Relaxed structures: Pcca BiGaO3(010) on Cmc21 Si2N2O(110)

1 cell of BiGaO3(010) on 2 of Si2N2O(110), with [100] along [1-10]; the film is strained by −1.8% and −3.6% in the plane and +2.5% along its normal. The learned potential PET-MAD placed the film on the substrate, for up to three pairs of terminations. DFT then relaxed up to 6 Å on each side of the interface, with the rest of the substrate held and the rest of the film rigid, and the same atoms of each slab alone.

The interface (16 Bi, 16 Ga, 32 N, 64 O and 32 Si atoms), relaxed in r2SCAN+rVV10:
160
Lattice="0 5.2174 0 -9.6977 0 0 0 0 51.84" pbc="T T F"
N -8.97 2.259 6.726
N -4.121 2.259 6.726
Si -7.467 2.621 7.142
Si -2.618 2.621 7.142
O -6.883 4.103 7.253
O -2.034 4.103 7.253
N -6.517 1.462 7.885
N -1.668 1.462 7.885
Si -9.67 1.683 8.126
Si -4.821 1.683 8.126
Si -7.272 0.007 8.405
Si -2.423 0.007 8.405
N -8.953 0.19 8.694
N -4.104 0.19 8.694
O -9.477 2.77 9.36
O -4.628 2.77 9.36
Si -4.852 4.314 9.811
Si -0.003 4.314 9.811
N -6.53 4.71 9.87
N -1.681 4.71 9.87
N -8.95 4.506 11.35
N -4.102 4.506 11.35
Si -7.278 4.879 11.413
Si -2.429 4.879 11.413
O -7.019 1.174 11.944
O -2.17 1.174 11.944
N -6.524 3.775 12.504
N -1.675 3.775 12.504
Si -4.85 4.005 12.82
Si -0.001 4.005 12.82
Si -7.274 2.328 13.058
Si -2.425 2.328 13.058
N -8.948 2.558 13.374
N -4.1 2.558 13.374
O -9.443 5.16 13.935
O -4.594 5.16 13.935
Si -4.85 1.455 14.47
Si -0.001 1.455 14.47
N -6.524 1.84 14.535
N -1.675 1.84 14.535
N -8.948 1.605 16.012
N -4.1 1.605 16.012
Si -7.274 1.991 16.077
Si -2.425 1.991 16.077
O -7.019 3.503 16.612
O -2.17 3.503 16.612
N -6.524 0.887 17.173
N -1.675 0.887 17.173
Si -4.85 1.118 17.489
Si -0.001 1.118 17.489
Si -7.274 4.658 17.726
Si -2.425 4.658 17.726
N -8.948 4.888 18.043
N -4.1 4.888 18.043
O -9.443 2.272 18.603
O -4.594 2.272 18.603
Si -4.854 3.783 19.131
Si -0.001 3.783 19.138
N -6.524 4.179 19.21
N -1.673 4.178 19.211
N -8.948 3.933 20.678
N -4.093 3.924 20.664
Si -7.283 4.372 20.749
Si -2.43 4.359 20.747
O -7.137 0.702 21.22
O -2.255 0.676 21.256
N -6.527 3.285 21.879
N -1.675 3.281 21.891
Si -4.846 3.473 22.137
Si -9.686 3.508 22.167
Si -7.254 1.786 22.453
Si -2.392 1.786 22.456
N -8.916 2.132 22.844
N -4.059 2.108 22.822
O -9.418 4.718 23.242
O -4.52 4.691 23.2
Si -4.907 0.988 23.838
Si -0.012 1.014 23.898
N -6.527 1.247 23.855
N -1.67 1.27 23.898
Bi -2.621 4.345 24.765
Bi -7.543 4.203 25.056
O -4.137 0.665 25.283
O -8.965 0.757 25.354
O -9.22 3.223 26.066
O -3.923 3.226 26.192
O -6.558 2.767 26.48
O -1.903 0.029 26.577
Ga -3.218 1.53 26.848
Ga -8.002 1.675 26.764
O -6.878 0.035 26.92
Ga -5.334 4.065 27.133
Ga -0.789 3.881 27.189
O -1.907 2.525 27.843
O -4.187 0.454 28.13
O -8.55 2.024 28.541
O -0.005 4.696 28.62
O -4.963 3.218 28.766
Bi -5.497 1.345 29.714
Bi -0.585 1.328 29.672
Bi -8.012 3.942 29.669
Bi -3.172 3.966 29.662
O -8.625 0.531 30.909
O -3.749 2.152 30.886
O -9.601 3.15 30.887
O -4.72 4.773 30.911
O -1.825 0.041 31.579
O -6.675 2.655 31.574
Ga -7.772 1.348 32.321
Ga -2.924 1.345 32.319
Ga -5.576 3.958 32.323
Ga -0.728 3.955 32.321
O -6.673 0.046 33.066
O -1.826 2.649 33.07
O -3.78 0.531 33.73
O -9.571 4.77 33.732
O -8.602 2.153 33.752
O -4.755 3.155 33.759
Bi -5.4 1.34 34.953
Bi -0.552 1.341 34.953
Bi -7.951 3.96 34.957
Bi -3.101 3.961 34.957
O -8.625 0.531 36.178
O -3.749 2.152 36.156
O -9.601 3.15 36.156
O -4.72 4.773 36.181
O -1.825 0.041 36.849
O -6.675 2.655 36.844
Ga -7.772 1.348 37.59
Ga -2.924 1.345 37.589
Ga -5.576 3.958 37.592
Ga -0.728 3.955 37.591
O -6.673 0.046 38.335
O -1.826 2.649 38.339
O -3.78 0.531 39
O -8.602 2.153 39.021
O -4.755 3.155 39.029
O -9.571 4.77 39.001
Bi -5.376 1.331 40.225
Bi -0.52 1.357 40.224
Bi -3.073 3.937 40.222
Bi -7.915 3.978 40.22
O -9.522 3.155 41.45
O -8.608 0.531 41.486
O -3.756 2.161 41.475
O -4.664 4.76 41.467
O -6.744 2.811 42.011
O -1.894 5.099 42.005
Ga -2.925 1.202 42.802
Ga -7.771 1.488 42.811
Ga -0.725 3.949 42.865
Ga -5.575 3.959 42.871
O -1.544 2.336 43.443
O -6.396 0.352 43.454
O -3.591 0.583 44.364
O -8.442 2.113 44.366
O -5.072 3.146 44.401
O -0.222 4.763 44.394
Bi -5.374 1.251 45.111
Bi -0.53 1.44 45.105

The strained slab of Pcca BiGaO3(010) alone (16 Bi, 16 Ga and 48 O atoms), relaxed in r2SCAN+rVV10:
80
Lattice="0 5.2174 0 -9.6977 0 0 0 0 33.6" pbc="T T F"
Bi -7.972 3.849 6.664
Bi -3.133 4.047 6.658
O -8.273 0.528 7.359
O -3.43 2.152 7.357
O -0.057 3.177 7.4
O -4.913 4.716 7.401
O -6.95 2.952 8.312
O -2.101 4.945 8.3
Ga -7.79 1.345 8.895
Ga -2.939 1.333 8.889
Ga -0.736 3.792 8.958
Ga -5.582 4.107 8.967
O -6.633 0.193 9.759
O -1.784 2.488 9.754
O -3.867 0.513 10.27
O -8.709 2.16 10.285
O -4.748 3.125 10.277
O -9.589 4.775 10.26
Bi -0.593 1.314 11.54
Bi -5.436 1.36 11.54
Bi -7.994 3.937 11.528
Bi -3.137 3.962 11.53
O -3.757 2.144 12.731
O -9.609 3.142 12.731
O -8.633 0.523 12.753
O -4.728 4.765 12.756
O -1.833 0.033 13.424
O -6.683 2.647 13.419
Ga -7.78 1.34 14.165
Ga -2.932 1.337 14.164
Ga -0.736 3.947 14.166
Ga -5.584 3.95 14.167
O -6.681 0.038 14.91
O -1.834 2.641 14.915
O -3.788 0.523 15.575
O -8.61 2.145 15.597
O -4.763 3.147 15.604
O -9.579 4.762 15.577
Bi -5.408 1.332 16.798
Bi -0.56 1.333 16.797
Bi -7.959 3.952 16.802
Bi -3.109 3.953 16.802
O -8.633 0.523 18.023
O -3.757 2.144 18
O -9.609 3.142 18.001
O -4.728 4.765 18.026
O -1.833 0.033 18.693
O -6.683 2.647 18.688
Ga -7.78 1.34 19.435
Ga -2.932 1.337 19.433
Ga -0.736 3.947 19.435
Ga -5.584 3.95 19.437
O -6.681 0.038 20.18
O -1.834 2.641 20.184
O -3.788 0.523 20.844
O -9.579 4.762 20.846
O -8.61 2.145 20.866
O -4.763 3.147 20.873
Bi -5.384 1.323 22.07
Bi -0.528 1.349 22.069
Bi -3.081 3.929 22.067
Bi -7.923 3.97 22.065
O -8.616 0.523 23.331
O -3.764 2.153 23.32
O -9.53 3.147 23.294
O -4.672 4.752 23.311
O -1.902 5.091 23.85
O -6.752 2.803 23.855
Ga -2.933 1.194 24.647
Ga -7.779 1.48 24.655
Ga -0.733 3.941 24.709
Ga -5.582 3.951 24.716
O -6.404 0.344 25.299
O -1.552 2.328 25.288
O -3.599 0.575 26.209
O -8.45 2.105 26.211
O -5.08 3.138 26.246
O -0.23 4.755 26.239
Bi -5.382 1.243 26.956
Bi -0.538 1.432 26.95
